Relaxed point defects in GeCuPS (Pca21)

Each is one defect in a periodic cell, named by the atoms that it adds and removes. Nearby atoms may have rearranged, and its site needn't be the most stable one. Unless it was free, the lattice is the bulk crystal's, which may come from another functional.

One interstitial P atom (Cu16Ge16P17S16, charge +2, atomic moments summing to 0.7 μB), loosely relaxed in r2SCAN:
65
Lattice="6.4961 -7.4935 0 -6.4961 -7.4935 0 0 0 -12.3085" pbc="T T T"
Ge 4.946 -8.473 -12.289
Cu -1.665 -12.247 -12.162
Cu 1.546 -10.317 -12.168
Cu 1.586 -2.801 -12.196
S -2.006 -4.581 -10.106
P -1.717 -8.509 -9.961
P -5.021 -6.431 -9.963
P 1.527 -6.434 -10
S -1.726 -12.122 -9.876
S 1.476 -10.29 -9.883
P 4.75 -8.517 -9.94
S 1.562 -2.761 -9.909
Cu 0.249 -4.544 -9.792
Ge -2.807 -6.553 -9.29
Ge 0.503 -8.414 -9.194
Ge 3.76 -6.498 -9.221
Ge 0.482 -0.926 -9.226
Cu 0.43 -12.173 -9.106
Cu -2.768 -10.258 -9.101
Cu 3.62 -10.234 -9.112
P -0.385 -5.462 -7.877
P -2.713 -6.508 -6.889
P 0.569 -1.081 -6.861
S 0.614 -12.17 -6.806
S -2.599 -10.389 -6.81
S 3.846 -10.37 -6.82
P 0.577 -8.625 -6.825
P 3.868 -6.497 -6.832
S 0.859 -4.722 -6.415
Ge -1.663 -8.486 -6.126
Ge 4.842 -8.496 -6.127
Ge -4.961 -6.571 -6.113
Cu -1.537 -12.257 -5.998
Cu 1.694 -10.339 -5.981
Ge 1.74 -6.803 -5.959
Cu -1.574 -4.762 -6.016
Cu 1.792 -2.668 -5.948
P -1.555 -8.576 -3.789
P 4.951 -8.572 -3.78
P -4.81 -6.495 -3.78
S -1.533 -12.168 -3.714
S 1.701 -10.395 -3.706
P 1.755 -6.56 -3.668
S -1.538 -4.692 -3.733
S 1.724 -2.895 -3.688
Ge -0.549 -14.056 -3.062
Ge -3.787 -8.482 -3.065
Ge -0.529 -6.593 -3.081
Ge 2.737 -8.563 -2.999
Cu -3.696 -4.765 -2.977
Cu -0.449 -2.809 -2.959
Cu -0.459 -10.294 -2.936
Cu 2.812 -4.769 -2.935
P -0.56 -13.97 -0.694
P -3.79 -8.557 -0.698
P -0.532 -6.491 -0.725
S -3.9 -4.658 -0.69
S -0.59 -2.874 -0.661
S -0.604 -10.382 -0.646
P 2.706 -8.61 -0.648
S 2.673 -4.642 -0.639
Ge -1.546 -8.478 -0.004
Ge -4.821 -6.574 -0.005
Ge 1.723 -6.57 -0.047
Cu -1.719 -4.757 -0.033

One interstitial P atom (Cu16Ge16P17S16, charge -2, atomic moments summing to 0.7 μB), loosely relaxed in r2SCAN:
65
Lattice="6.4961 -7.4935 0 -6.4961 -7.4935 0 0 0 -12.3085" pbc="T T T"
Ge 4.857 -8.503 -12.257
Ge -1.574 -8.417 -12.25
Ge 1.71 -6.578 -12.288
Cu -1.756 -12.205 -12.085
P 2.397 -12.197 -12.067
Cu -1.617 -4.677 -12.1
Cu 1.696 -2.818 -12.007
Cu 1.299 -10.175 -11.911
P -4.972 -6.513 -10.066
P -1.706 -8.492 -9.907
P 4.804 -8.541 -9.916
P 1.563 -6.438 -9.933
S -1.717 -12.128 -9.813
S -1.684 -4.655 -9.812
S 1.555 -2.839 -9.779
S 1.453 -10.3 -9.675
Ge 0.498 -8.378 -9.154
Ge -2.831 -6.531 -9.213
Ge 3.786 -6.543 -9.213
Ge 0.554 -0.912 -9.178
Cu 3.705 -10.269 -9.102
Cu 0.469 -4.723 -9.1
Cu 0.466 -12.338 -9.036
Cu -2.765 -10.238 -9.049
P -2.81 -6.486 -6.855
S 0.548 -12.179 -6.766
S 3.8 -10.385 -6.789
S -2.689 -10.334 -6.751
P 0.504 -8.497 -6.811
P 3.779 -6.492 -6.83
S 0.626 -4.644 -6.812
P 0.515 -1.02 -6.847
Cu 1.608 -10.272 -6.109
Ge 4.801 -8.498 -6.143
Ge -1.741 -8.407 -6.137
Ge 1.544 -6.54 -6.111
Cu -1.577 -4.783 -6.147
Cu -1.62 -12.229 -6.046
Cu 1.619 -2.756 -6.018
Ge -5.006 -6.57 -5.86
S -1.358 -4.643 -3.885
S -1.631 -12.147 -3.753
S 1.615 -10.339 -3.838
P -1.565 -8.547 -3.799
P 4.888 -8.548 -3.777
P 1.673 -6.503 -3.752
S 1.689 -2.842 -3.725
Cu -3.592 -4.7 -3.421
Ge -0.561 -6.551 -3.062
P -4.849 -6.461 -3.118
Ge -0.707 -14.021 -2.985
Cu -0.515 -10.318 -2.957
Ge -3.75 -8.525 -2.974
Ge 2.65 -8.524 -3.044
Cu 2.728 -4.736 -2.955
Cu -0.459 -2.739 -2.885
S -3.087 -3.923 -1.366
P 2.589 -8.643 -0.653
Ge -4.93 -6.591 -0.702
P -0.533 -6.45 -0.675
P -0.774 -13.983 -0.633
S -0.682 -10.353 -0.638
P -3.764 -8.618 -0.629
S 2.621 -4.651 -0.643
S -0.394 -2.753 -0.566

One interstitial Cu atom (Cu17Ge16P16S16, charge +1), relaxed in r2SCAN:
65
Lattice="6.4961 -7.4935 0 -6.4961 -7.4935 0 0 0 -12.3085" pbc="T T T"
Cu -1.656 -12.249 -12.173
Cu 1.548 -10.217 -12.202
Cu -1.618 -4.744 -12.186
Cu 1.591 -2.796 -12.186
Cu -3.719 -4.392 -10.751
P -1.661 -8.574 -9.957
P 4.817 -8.543 -9.958
P -4.885 -6.5 -9.992
P 1.596 -6.425 -9.964
S -1.64 -12.17 -9.882
S 1.588 -2.832 -9.893
S 1.506 -10.247 -9.841
S -1.642 -4.7 -9.82
Ge 0.527 -8.352 -9.193
Ge -2.68 -6.628 -9.193
Ge 3.82 -6.539 -9.226
Ge 0.543 -0.985 -9.218
Cu 0.558 -12.242 -9.14
Cu -2.728 -10.313 -9.107
Cu 3.735 -10.244 -9.043
Cu 0.598 -4.694 -9.047
P 3.784 -6.469 -6.854
P 0.527 -1.061 -6.851
S 0.588 -12.145 -6.818
S -2.678 -10.385 -6.802
S 3.815 -10.375 -6.772
P 0.527 -8.528 -6.84
P -2.712 -6.479 -6.834
S 0.57 -4.645 -6.775
Ge -4.965 -6.558 -6.157
Ge -1.72 -8.484 -6.144
Ge 4.78 -8.466 -6.145
Ge 1.543 -6.544 -6.132
Cu -1.584 -12.247 -6.031
Cu 1.631 -10.265 -6.03
Cu -1.604 -4.75 -6.02
Cu 1.642 -2.775 -6.023
P -1.568 -8.545 -3.803
P 4.928 -8.545 -3.802
P -4.826 -6.486 -3.805
P 1.687 -6.465 -3.786
S -1.557 -12.159 -3.734
S 1.672 -10.343 -3.743
S -1.541 -4.662 -3.727
S 1.682 -2.871 -3.74
Ge -0.561 -14.039 -3.078
Ge -3.8 -8.489 -3.101
Ge 2.697 -8.471 -3.093
Ge -0.548 -6.55 -3.076
Cu -3.716 -4.714 -3.092
Cu -0.488 -10.28 -2.964
Cu 2.772 -4.728 -2.959
Cu -0.479 -2.78 -2.957
P -0.547 -13.97 -0.702
S -0.591 -10.383 -0.665
P -3.761 -8.603 -0.732
P 2.723 -8.54 -0.719
P -0.527 -6.48 -0.701
S -3.874 -4.686 -0.709
S -0.579 -2.876 -0.655
S 2.678 -4.646 -0.649
Ge -1.525 -8.477 -0.005
Ge 4.959 -8.475 -0.001
Ge -4.802 -6.65 -0.049
Ge 1.718 -6.551 -0.008

One interstitial Ge atom (Cu16Ge17P16S16, charge +2), loosely relaxed in r2SCAN:
65
Lattice="6.4961 -7.4935 0 -6.4961 -7.4935 0 0 0 -12.3085" pbc="T T T"
Cu 1.587 -10.31 -12.257
Cu -1.673 -12.259 -12.193
Cu -1.643 -4.751 -12.2
Cu 1.586 -2.805 -12.184
P -1.662 -8.588 -9.986
P 4.857 -8.484 -10.003
P -4.892 -6.546 -9.995
P 1.573 -6.458 -9.97
S -1.755 -12.145 -9.908
S 1.539 -10.297 -9.923
S -1.646 -4.699 -9.919
S 1.558 -2.87 -9.893
Cu 0.38 -12.283 -9.335
Ge -2.645 -6.614 -9.253
Cu 3.854 -10.252 -9.206
Ge 0.53 -8.401 -9.195
Ge 3.782 -6.547 -9.23
Ge 0.56 -1.007 -9.228
Cu -2.78 -10.269 -9.105
Cu 0.488 -4.738 -9.109
Ge 2.404 -11.81 -8.043
P -2.7 -6.487 -6.869
P 3.742 -6.445 -6.864
S -2.711 -10.36 -6.815
P 0.534 -8.56 -6.838
S 0.579 -4.662 -6.807
P 0.529 -1.085 -6.847
S 0.438 -12.216 -6.673
S 3.941 -10.303 -6.743
Ge -1.722 -8.496 -6.112
Ge 4.828 -8.334 -6.086
Ge -4.945 -6.651 -6.073
Ge 1.518 -6.557 -6.119
Cu 1.692 -10.319 -6.009
Cu -1.56 -4.792 -6.003
Cu 1.631 -2.793 -5.991
Cu -1.761 -12.205 -5.928
P -1.576 -8.557 -3.776
P 4.926 -8.544 -3.762
P 1.667 -6.464 -3.779
S -1.561 -12.144 -3.687
S 1.694 -10.361 -3.729
P -4.815 -6.481 -3.748
S -1.557 -4.663 -3.725
S 1.685 -2.877 -3.72
Ge -0.564 -14.032 -3.06
Ge -3.806 -8.499 -3.065
Ge 2.68 -8.465 -3.077
Ge -0.568 -6.548 -3.076
Cu -0.465 -10.274 -2.951
Cu -3.721 -4.734 -2.961
Cu 2.767 -4.738 -2.955
Cu -0.477 -2.788 -2.954
P -0.537 -13.962 -0.701
P -3.79 -8.58 -0.698
P 2.702 -8.555 -0.706
P -0.537 -6.481 -0.71
S -3.804 -4.66 -0.655
S 2.665 -4.653 -0.651
S -0.574 -2.884 -0.655
S -0.58 -10.394 -0.644
Ge -4.78 -6.569 -0.05
Ge -1.532 -8.484 -0.033
Ge 4.96 -8.475 -0.047
Ge 1.703 -6.557 -0.021

One interstitial Ge atom (Cu16Ge17P16S16, charge +1, atomic moments summing to 0.6 μB), relaxed in r2SCAN:
65
Lattice="6.4961 -7.4935 0 -6.4961 -7.4935 0 0 0 -12.3085" pbc="T T T"
Cu 1.595 -10.288 -12.293
Cu -1.661 -12.24 -12.187
Cu -1.641 -4.751 -12.199
Cu 1.596 -2.794 -12.178
S 1.541 -10.289 -9.997
P -1.651 -8.607 -10.009
P 4.843 -8.495 -9.972
P -4.878 -6.534 -9.981
P 1.564 -6.462 -9.959
S -1.743 -12.149 -9.9
S -1.655 -4.695 -9.913
S 1.563 -2.861 -9.886
Cu 0.401 -12.257 -9.323
Ge -2.627 -6.63 -9.257
Cu 3.831 -10.256 -9.18
Ge 0.538 -8.437 -9.234
Ge 3.78 -6.545 -9.216
Ge 0.561 -0.996 -9.215
Cu -2.773 -10.277 -9.106
Cu 0.487 -4.732 -9.106
Ge 2.436 -11.883 -7.984
P 0.507 -8.569 -6.87
P -2.763 -6.412 -6.916
S -2.704 -10.359 -6.816
S 3.9 -10.242 -6.758
P 3.743 -6.433 -6.848
S 0.562 -4.673 -6.803
P 0.537 -1.105 -6.838
S 0.429 -12.247 -6.667
Ge -1.755 -8.447 -6.14
Ge 4.851 -8.323 -6.081
Ge -4.95 -6.668 -6.061
Ge 1.506 -6.582 -6.144
Cu 1.644 -10.305 -6.022
Cu -1.605 -4.737 -6.016
Cu 1.641 -2.825 -5.993
Cu -1.764 -12.197 -5.917
P -1.567 -8.561 -3.786
P 4.942 -8.516 -3.761
P 1.67 -6.479 -3.799
S -1.564 -12.165 -3.675
S 1.697 -10.366 -3.735
P -4.817 -6.503 -3.73
S -1.558 -4.665 -3.727
S 1.682 -2.882 -3.715
Ge -3.792 -8.509 -3.057
Ge 2.693 -8.47 -3.087
Ge -0.563 -6.556 -3.078
Ge -0.552 -14.034 -3.012
Cu -0.463 -10.289 -2.972
Cu 2.757 -4.751 -2.955
Cu -3.721 -4.745 -2.965
Cu -0.486 -2.782 -2.958
P -0.531 -13.959 -0.662
S -0.579 -10.4 -0.679
P -3.772 -8.58 -0.699
P 2.724 -8.543 -0.716
P -0.531 -6.479 -0.707
S -3.806 -4.658 -0.658
S -0.572 -2.875 -0.654
S 2.668 -4.651 -0.649
Ge -1.516 -8.495 -0.037
Ge 4.97 -8.469 -0.012
Ge -4.768 -6.572 -0.028
Ge 1.71 -6.558 -0.008

S in place of one P atom (Cu16Ge16P15S17, charge +1), relaxed in r2SCAN:
64
Lattice="6.4961 -7.4935 0 -6.4961 -7.4935 0 0 0 -12.3085" pbc="T T T"
Cu -1.633 -12.221 -12.172
Cu 1.616 -10.267 -12.177
Cu -1.634 -4.728 -12.164
Cu 1.615 -2.774 -12.177
P -1.67 -8.549 -9.957
P 4.82 -8.528 -9.961
P -4.935 -6.452 -9.955
P 1.576 -6.454 -9.961
S -1.683 -12.131 -9.878
S 1.563 -10.34 -9.886
S -1.686 -4.628 -9.862
S 1.559 -2.854 -9.886
Ge -2.684 -6.524 -9.347
Ge 0.569 -8.456 -9.246
Ge 3.807 -6.527 -9.242
Ge 0.559 -0.974 -9.245
Cu 0.478 -12.214 -9.114
Cu -2.774 -10.27 -9.113
Cu 3.726 -10.255 -9.109
Cu 0.482 -4.732 -9.112
P 0.546 -8.523 -6.866
S -2.752 -6.508 -6.88
P 3.783 -6.468 -6.866
P 0.539 -1.053 -6.867
S 0.581 -12.121 -6.812
S -2.683 -10.357 -6.807
S 3.802 -10.359 -6.806
S 0.559 -4.644 -6.805
Ge -1.662 -8.525 -6.106
Ge 4.781 -8.466 -6.143
Ge -5.054 -6.533 -6.11
Ge 1.543 -6.528 -6.138
Cu -1.6 -12.234 -6.026
Cu 1.634 -10.252 -6.016
Cu -1.606 -4.726 -6.025
Cu 1.633 -2.773 -6.02
P -1.574 -8.526 -3.771
P 4.929 -8.538 -3.795
P -4.815 -6.453 -3.781
P 1.683 -6.458 -3.79
S -1.558 -12.141 -3.729
S 1.687 -10.343 -3.73
S -1.565 -4.661 -3.739
S 1.686 -2.863 -3.734
Ge -0.566 -14.023 -3.066
Ge -3.821 -8.475 -3.077
Ge 2.695 -8.461 -3.073
Ge -0.548 -6.52 -3.061
Cu -0.477 -10.263 -2.95
Cu -3.726 -4.722 -2.956
Cu 2.771 -4.727 -2.952
Cu -0.482 -2.784 -2.958
P -0.531 -13.947 -0.69
P -3.785 -8.537 -0.701
P 2.717 -8.539 -0.7
P -0.523 -6.455 -0.687
S -0.56 -10.354 -0.65
S -3.802 -4.627 -0.646
S 2.692 -4.629 -0.644
S -0.559 -2.864 -0.649
Ge -1.533 -8.459 -0.013
Ge 4.965 -8.463 -0.005
Ge -4.776 -6.531 -0.012
Ge 1.729 -6.536 -0.006

S in place of one Cu atom (Cu15Ge16P16S17, charge +1), loosely relaxed in r2SCAN:
64
Lattice="6.4961 -7.4935 0 -6.4961 -7.4935 0 0 0 -12.3085" pbc="T T T"
Cu 1.551 -10.31 -12.286
Ge -1.546 -8.458 -12.303
Ge -4.783 -6.555 -12.306
Cu -1.651 -12.224 -12.18
Cu 1.61 -2.784 -12.188
Cu -1.65 -4.764 -12.149
S 1.313 -10.378 -10.066
P -1.708 -8.523 -9.959
P 4.887 -8.264 -10.013
P 1.568 -6.462 -9.972
S -1.685 -12.033 -9.894
P -4.922 -6.466 -9.95
S -1.665 -4.723 -9.895
S 1.546 -2.884 -9.897
Ge 0.518 -8.461 -9.265
Ge -2.681 -6.527 -9.244
Ge 3.782 -6.377 -9.216
Ge 0.62 -0.991 -9.215
Cu 0.469 -12.212 -9.106
Cu -2.816 -10.227 -9.086
Cu 0.456 -4.761 -9.121
S 3.641 -9.499 -9.017
P 0.538 -8.574 -6.884
P -2.704 -6.462 -6.855
S 0.567 -12.155 -6.805
S -2.672 -10.365 -6.802
P 3.79 -6.454 -6.844
S 0.593 -4.67 -6.807
P 0.543 -1.079 -6.85
S 3.837 -10.425 -6.468
Ge -1.706 -8.46 -6.158
Ge 1.544 -6.582 -6.159
Ge 4.799 -8.455 -6.119
Ge -4.952 -6.567 -6.15
Cu -1.602 -12.22 -6.018
Cu 1.631 -10.297 -5.989
Cu -1.533 -4.773 -5.954
Cu 1.661 -2.805 -6.013
P -1.565 -8.545 -3.81
P 4.953 -8.52 -3.782
P -4.808 -6.477 -3.798
P 1.693 -6.484 -3.809
S -1.56 -12.156 -3.729
S 1.68 -10.371 -3.718
S -1.533 -4.684 -3.681
S 1.689 -2.867 -3.725
Ge -0.54 -14.019 -3.062
Ge -3.796 -8.478 -3.081
Ge 2.709 -8.475 -3.099
Ge -0.529 -6.575 -3.057
Cu -0.483 -10.289 -2.967
Cu -3.719 -4.741 -2.959
Cu 2.772 -4.741 -2.959
Cu -0.474 -2.784 -2.947
P -0.537 -13.953 -0.692
S -0.622 -10.367 -0.696
P 2.703 -8.563 -0.731
P -3.785 -8.548 -0.706
P -0.529 -6.465 -0.694
S -3.81 -4.659 -0.667
S 2.682 -4.643 -0.654
S -0.564 -2.904 -0.647
Ge 4.963 -8.489 -0.084
Ge 1.719 -6.552 -0.01

S in place of one Ge atom (Cu16Ge15P16S17, charge +1, atomic moments summing to 0.7 μB), loosely relaxed in r2SCAN:
64
Lattice="6.4961 -7.4935 0 -6.4961 -7.4935 0 0 0 -12.3085" pbc="T T T"
Ge 4.996 -8.475 -12.264
Ge -1.575 -8.405 -12.284
Ge 1.694 -6.526 -12.281
Cu -1.562 -12.265 -12.188
Cu 1.614 -10.257 -12.189
Cu -1.748 -4.712 -12.192
Cu 1.615 -2.791 -12.19
S -1.708 -12.135 -9.888
S 1.538 -10.319 -9.881
P -1.707 -8.519 -9.942
P 4.835 -8.543 -9.921
P 1.571 -6.44 -9.938
S -1.717 -4.656 -9.884
S 1.548 -2.825 -9.887
P -4.975 -6.411 -9.713
Ge 0.539 -8.437 -9.234
Ge -2.725 -6.529 -9.188
Ge 3.806 -6.537 -9.228
Ge 0.57 -0.954 -9.162
Cu -2.778 -10.267 -9.111
Cu 3.72 -10.273 -9.111
Cu 0.467 -4.71 -9.124
Cu 0.42 -12.152 -9.025
P 0.54 -8.53 -6.865
P 3.787 -6.462 -6.854
S -2.671 -10.353 -6.806
S 3.807 -10.358 -6.803
P -2.687 -6.451 -6.823
S 0.573 -4.648 -6.814
P 0.536 -1.081 -6.804
S 0.562 -12.129 -6.749
Ge -1.695 -8.455 -6.153
Ge -4.944 -6.557 -6.17
Ge 1.54 -6.538 -6.154
Ge 4.781 -8.468 -6.146
Cu -1.618 -12.218 -6.014
Cu 1.636 -10.264 -6.024
Cu -1.591 -4.708 -6.027
Cu 1.667 -2.811 -6.019
P -1.561 -8.543 -3.806
P 4.922 -8.545 -3.798
P -4.805 -6.437 -3.822
P 1.674 -6.449 -3.794
S -1.542 -12.134 -3.717
S 1.694 -10.332 -3.741
S -1.547 -4.64 -3.737
S 1.69 -2.869 -3.735
Ge -3.806 -8.464 -3.158
Ge -0.544 -14.032 -3.128
Ge 2.693 -8.448 -3.089
Ge -0.562 -6.528 -3.089
Cu -0.465 -10.262 -2.951
Cu -3.709 -4.697 -2.966
Cu 2.781 -4.724 -2.96
Cu -0.473 -2.775 -2.954
P -3.839 -8.561 -0.785
P -0.446 -13.971 -0.735
P 2.739 -8.507 -0.703
P -0.551 -6.423 -0.709
S -3.822 -4.54 -0.727
S -0.576 -2.877 -0.652
S -0.597 -10.294 -0.645
S 2.745 -4.647 -0.641
S -4.796 -6.633 -0.179

P in place of one S atom (Cu16Ge16P17S15, charge -1), relaxed in r2SCAN:
64
Lattice="6.4961 -7.4935 0 -6.4961 -7.4935 0 0 0 -12.3085" pbc="T T T"
Ge -1.542 -8.455 -12.284
Ge 4.952 -8.459 -12.287
Ge -4.784 -6.521 -12.298
Ge 1.713 -6.547 -12.283
Cu -1.637 -12.219 -12.167
Cu 1.61 -10.264 -12.16
Cu -1.637 -4.727 -12.174
Cu 1.619 -2.767 -12.176
S -1.691 -12.142 -9.87
P 1.62 -10.422 -9.929
P -1.681 -8.519 -9.939
P 4.829 -8.54 -9.935
P 1.55 -6.47 -9.939
P -4.92 -6.431 -9.947
S -1.674 -4.637 -9.879
S 1.554 -2.868 -9.889
Ge 0.604 -8.554 -9.281
Ge 0.582 -0.961 -9.258
Ge -2.692 -6.517 -9.244
Ge 3.785 -6.535 -9.242
Cu 0.484 -12.194 -9.129
Cu -2.774 -10.265 -9.11
Cu 3.703 -10.259 -9.116
Cu 0.475 -4.733 -9.111
P 0.52 -8.532 -6.873
P 3.769 -6.451 -6.86
P -2.728 -6.442 -6.862
P 0.534 -1.032 -6.872
S 0.554 -12.126 -6.802
S -2.684 -10.342 -6.797
S 3.817 -10.344 -6.794
S 0.561 -4.632 -6.805
Ge -1.71 -8.436 -6.159
Ge 4.787 -8.446 -6.161
Ge -4.976 -6.528 -6.156
Ge 1.515 -6.545 -6.161
Cu -1.617 -12.221 -6.022
Cu 1.63 -10.258 -6.024
Cu -1.614 -4.724 -6.022
Cu 1.63 -2.762 -6.023
P -1.574 -8.52 -3.803
P 4.93 -8.516 -3.806
P -4.816 -6.447 -3.798
P 1.68 -6.445 -3.807
S -1.552 -12.137 -3.721
S 1.699 -10.322 -3.727
S -1.553 -4.649 -3.721
S 1.695 -2.841 -3.726
Ge -0.551 -14.018 -3.064
Ge -3.803 -8.446 -3.071
Ge 2.705 -8.432 -3.073
Ge -0.547 -6.53 -3.064
Cu -0.478 -10.248 -2.959
Cu -3.726 -4.716 -2.962
Cu 2.773 -4.721 -2.951
Cu -0.48 -2.76 -2.956
P -0.536 -13.947 -0.688
S -0.58 -10.342 -0.662
P -3.786 -8.521 -0.695
P 2.706 -8.546 -0.699
P -0.531 -6.459 -0.689
S -3.811 -4.631 -0.661
S -0.565 -2.849 -0.651
S 2.68 -4.64 -0.642

P in place of one Cu atom (Cu15Ge16P17S16, charge +2), relaxed in r2SCAN:
64
Lattice="6.4961 -7.4935 0 -6.4961 -7.4935 0 0 0 -12.3085" pbc="T T T"
Cu 1.496 -10.258 -12.279
Cu -1.694 -12.247 -12.197
Cu -1.693 -4.684 -12.2
Cu 1.615 -2.771 -12.189
S 1.128 -10.36 -10.064
P -1.731 -8.477 -9.968
P 1.525 -6.481 -9.968
P -4.978 -6.441 -9.965
S -1.758 -12.202 -9.896
P 4.89 -8.547 -9.94
S -1.581 -4.555 -9.877
S 1.569 -2.848 -9.913
Ge 0.465 -8.438 -9.229
Ge -2.77 -6.524 -9.204
Ge 3.717 -6.548 -9.178
Ge 0.644 -0.98 -9.171
Cu 0.388 -12.268 -9.079
P 3.736 -10.386 -9.079
Cu -2.773 -10.263 -9.119
Cu 0.584 -4.699 -9.027
P 0.576 -8.549 -6.864
S 0.628 -12.115 -6.809
S -2.643 -10.336 -6.812
P -2.67 -6.433 -6.843
P 3.802 -6.415 -6.826
S 0.646 -4.629 -6.761
P 0.618 -1.041 -6.807
S 3.964 -10.346 -6.731
Ge -1.671 -8.451 -6.144
Ge 4.885 -8.351 -6.105
Ge 1.557 -6.559 -6.111
Ge -4.917 -6.512 -6.116
Cu -1.542 -12.18 -6.037
Cu 1.748 -10.263 -6.034
Cu -1.5 -4.743 -5.984
Cu 1.722 -2.767 -5.964
S 1.714 -10.351 -3.762
P -1.579 -8.528 -3.802
P 4.927 -8.537 -3.772
P -4.821 -6.445 -3.77
P 1.667 -6.447 -3.77
S -1.557 -12.146 -3.745
S -1.556 -4.637 -3.716
S 1.695 -2.858 -3.703
Ge -0.564 -14.017 -3.069
Ge -3.812 -8.456 -3.088
Ge 2.68 -8.454 -3.097
Ge -0.572 -6.528 -3.071
Cu -0.475 -10.271 -3.022
Cu 2.777 -4.724 -2.958
Cu -0.473 -2.774 -2.954
Cu -3.723 -4.72 -2.95
P -0.56 -13.959 -0.683
S -0.666 -10.366 -0.73
P -3.8 -8.525 -0.718
P 2.67 -8.549 -0.718
P -0.564 -6.447 -0.689
S 2.649 -4.635 -0.657
S -0.552 -2.875 -0.66
S -3.851 -4.616 -0.634
Ge 4.932 -8.504 -0.063
Ge -1.563 -8.46 -0.026
Ge -4.802 -6.543 -0.015
Ge 1.691 -6.535 -0.018

P in place of one Cu atom (Cu15Ge16P17S16, charge +1, atomic moments summing to 0.6 μB), relaxed in r2SCAN:
64
Lattice="6.4961 -7.4935 0 -6.4961 -7.4935 0 0 0 -12.3085" pbc="T T T"
Cu 1.568 -10.213 -12.281
Ge 4.97 -8.426 -12.297
Cu -1.647 -12.215 -12.181
Cu -1.664 -4.68 -12.2
Cu 1.612 -2.75 -12.191
S 1.347 -10.296 -10.032
P 4.79 -8.573 -9.955
P -1.691 -8.538 -9.972
P -4.924 -6.436 -9.965
P 1.58 -6.422 -9.973
S -1.711 -12.142 -9.89
S -1.643 -4.635 -9.863
S 1.56 -2.795 -9.908
Ge 3.81 -6.549 -9.258
Ge 0.527 -0.928 -9.262
Ge 0.518 -8.385 -9.245
Ge -2.704 -6.578 -9.227
Cu 0.449 -12.214 -9.122
Cu -2.781 -10.264 -9.111
Cu 0.541 -4.667 -9.111
P 3.291 -11.06 -8.594
P 0.553 -8.526 -6.875
P -2.676 -6.471 -6.864
P 3.779 -6.436 -6.886
P 0.578 -1.009 -6.885
S 0.554 -12.129 -6.804
S -2.671 -10.352 -6.813
S 0.62 -4.624 -6.811
S 3.907 -10.414 -6.595
Ge -4.931 -6.512 -6.154
Ge -1.695 -8.469 -6.146
Ge 4.862 -8.358 -6.148
Ge 1.551 -6.536 -6.145
Cu -1.613 -12.216 -6.026
Cu 1.636 -10.268 -6.02
Cu -1.491 -4.836 -5.954
Cu 1.658 -2.736 -6.03
P -1.56 -8.529 -3.8
P 4.951 -8.516 -3.804
P -4.804 -6.437 -3.804
P 1.685 -6.432 -3.797
S -1.553 -12.131 -3.737
S 1.703 -10.329 -3.736
S -1.539 -4.648 -3.699
S 1.695 -2.838 -3.744
Ge -0.54 -13.999 -3.081
Ge -3.798 -8.447 -3.099
Ge 2.707 -8.433 -3.104
Ge -0.545 -6.532 -3.063
Cu -0.47 -10.26 -2.969
Cu -3.719 -4.71 -2.959
Cu 2.776 -4.706 -2.961
Cu -0.47 -2.76 -2.955
P -0.528 -13.926 -0.711
S -0.604 -10.34 -0.683
P -3.787 -8.513 -0.723
P 2.73 -8.497 -0.731
P -0.537 -6.432 -0.687
S -3.826 -4.601 -0.65
S 2.683 -4.606 -0.654
S -0.562 -2.825 -0.655
Ge -1.545 -8.442 -0.019
Ge -4.785 -6.519 -0.014
Ge 1.718 -6.51 -0.019

P in place of one Ge atom (Cu16Ge15P17S16, charge +1), loosely relaxed in r2SCAN:
64
Lattice="6.4961 -7.4935 0 -6.4961 -7.4935 0 0 0 -12.3085" pbc="T T T"
Ge 4.985 -8.469 -12.281
Ge -1.535 -8.421 -12.282
Ge 1.719 -6.534 -12.293
Cu -1.627 -12.243 -12.176
Cu 1.602 -10.254 -12.179
Cu -1.676 -4.748 -12.175
Cu 1.612 -2.757 -12.175
P -4.928 -6.451 -10.043
S -1.695 -12.131 -9.879
S 1.559 -10.331 -9.886
P -1.685 -8.528 -9.946
P 4.809 -8.53 -9.944
P 1.57 -6.456 -9.944
S -1.686 -4.627 -9.889
S 1.557 -2.848 -9.881
Ge -2.683 -6.515 -9.258
Ge 0.553 -8.456 -9.222
Ge 3.802 -6.522 -9.226
Ge 0.547 -0.975 -9.249
Cu 0.486 -12.234 -9.148
Cu -2.771 -10.262 -9.104
Cu 3.724 -10.263 -9.101
Cu 0.478 -4.727 -9.104
P -2.723 -6.446 -6.876
P 3.782 -6.448 -6.853
P 0.539 -1.037 -6.866
S 0.573 -12.125 -6.834
S -2.69 -10.36 -6.796
S 3.813 -10.349 -6.797
P 0.525 -8.532 -6.846
S 0.559 -4.637 -6.794
Ge -1.73 -8.453 -6.157
Ge 4.785 -8.449 -6.155
Ge -4.962 -6.53 -6.179
Ge 1.535 -6.534 -6.149
Cu -1.596 -12.218 -6.022
Cu 1.634 -10.26 -6.017
Cu -1.617 -4.729 -6.022
Cu 1.629 -2.767 -6.015
P -1.574 -8.527 -3.795
P 4.942 -8.526 -3.794
P 1.682 -6.456 -3.796
P -4.811 -6.442 -3.825
S -1.547 -12.14 -3.714
S 1.69 -10.346 -3.712
S -1.558 -4.645 -3.717
S 1.692 -2.842 -3.717
Ge -0.525 -14.014 -3.084
Ge 2.704 -8.455 -3.087
Ge -3.817 -8.434 -3.094
Ge -0.552 -6.529 -3.081
Cu 2.771 -4.722 -2.96
Cu -0.481 -10.257 -2.95
Cu -3.719 -4.724 -2.95
Cu -0.473 -2.77 -2.95
P -0.446 -13.941 -0.658
P -3.831 -8.47 -0.673
P 2.742 -8.529 -0.708
P -0.523 -6.445 -0.707
S -0.597 -10.327 -0.645
S -3.908 -4.743 -0.606
S 2.698 -4.628 -0.645
S -0.587 -2.88 -0.645
P -4.794 -6.549 -0.001
